Relaxed surfaces of Pt4Br7F9 (P2)

Miller indices refer to the conventional cell with roughly a = 6.4 Å, b = 5.6 Å, c = 11.3 Å, beta = 104.5°. A slab's termination, or an adsorbate's site, needn't be the most stable one. Unless it was free, the lattice is the bulk crystal's, which may come from another functional.

A (010) slab (14 Br, 18 F and 8 Pt atoms), relaxed in r2SCAN+rVV10 with the first 19 atoms held:
40
Lattice="6.3893 0 0 -3.1842 11.1528 0 0 0 23.6765" pbc="T T F"
Pt 0.099 4.27 9.54
Pt 3.106 6.882 9.54
Br 0 0 10.055
Br 1.97 2.852 10.438
Br 1.235 8.301 10.438
F 5.202 3.233 10.62
F -1.997 7.92 10.62
F 0.187 5.52 11.054
F 3.018 5.633 11.054
F 4.917 0.018 12.622
F -1.712 11.135 12.622
F 3 2.197 13.143
F 0.205 8.955 13.143
Br -0.135 2.554 13.303
Br 3.34 8.599 13.303
Br 1.603 5.576 13.618
Br -1.592 5.576 13.804
Pt 1.66 1.177 14.163
Pt 1.545 9.975 14.163
F 4.931 0.034 7.173
F -1.726 11.119 7.173
F 2.972 2.17 7.639
F 0.233 8.983 7.639
Br -0.116 2.539 7.807
Br 3.322 8.614 7.807
Br 1.603 5.576 8.126
Br -1.592 5.576 8.348
Pt 1.662 1.17 8.659
Pt 1.543 9.983 8.659
F 3.195 0 9.417
F 3.195 0 14.926
Pt 0.089 4.283 15.03
Pt 3.116 6.87 15.03
Br 0 0 15.546
Br 1.934 2.867 15.939
Br 1.271 8.285 15.939
F 5.206 3.26 16.076
F -2.001 7.893 16.076
F 0.196 5.551 16.471
F 3.009 5.601 16.471

A (010) slab (21 Br, 27 F and 12 Pt atoms), relaxed in r2SCAN+rVV10 with the first 24 atoms held:
60
Lattice="6.3893 0 0 -3.1842 11.1528 0 0 0 29.1886" pbc="T T F"
F 0.187 5.52 11.054
F 3.018 5.633 11.054
F 4.917 0.018 12.622
F -1.712 11.135 12.622
F 3 2.197 13.143
F 0.205 8.955 13.143
Br -0.135 2.554 13.303
Br 3.34 8.599 13.303
Br 1.603 5.576 13.618
Br -1.592 5.576 13.804
Pt 1.66 1.177 14.163
Pt 1.545 9.975 14.163
F 3.195 0 14.962
Pt 0.099 4.27 15.052
Pt 3.106 6.882 15.052
Br 0 0 15.567
Br 1.97 2.852 15.95
Br 1.235 8.301 15.95
F 5.202 3.233 16.132
F -1.997 7.92 16.132
F 0.187 5.52 16.567
F 3.018 5.633 16.567
F 4.917 0.018 18.134
F -1.712 11.135 18.134
F 4.92 0.047 7.232
F -1.715 11.106 7.232
F 2.983 2.157 7.692
F 0.222 8.996 7.692
Br -0.099 2.532 7.841
Br 3.304 8.621 7.841
Br 1.603 5.576 8.147
Br -1.592 5.576 8.388
Pt 1.668 1.163 8.713
Pt 1.537 9.99 8.713
F 3.195 0 9.487
Pt 0.12 4.26 9.574
Pt 3.085 6.892 9.574
Br 0 0 10.112
Br 1.966 2.863 10.474
Br 1.239 8.29 10.474
F 5.234 3.251 10.633
F -2.029 7.901 10.633
F 2.973 2.16 18.633
F 0.232 8.993 18.633
Br -0.128 2.534 18.785
Br 3.333 8.619 18.785
Br 1.603 5.576 19.082
Br -1.592 5.576 19.267
Pt 1.65 1.177 19.655
Pt 1.555 9.976 19.655
F 3.195 0 20.416
Pt 0.087 4.283 20.495
Pt 3.118 6.87 20.495
Br 0 0 21.052
Br 1.93 2.876 21.42
Br 1.275 8.277 21.42
F 5.202 3.262 21.541
F -1.997 7.891 21.541
F 0.192 5.556 21.931
F 3.014 5.596 21.931
